Relaxed crystal structures

NiInF3 (Pm-3m), relaxed in r2SCAN+U:
{"group": "Pm-3m", "cell": {"a": 4.082}, "sites": [["In", "1a", 0, 0, 0], ["Ni", "1b", 0.5, 0.5, 0.5], ["F", "3c", 0, 0.5, 0.5]]}
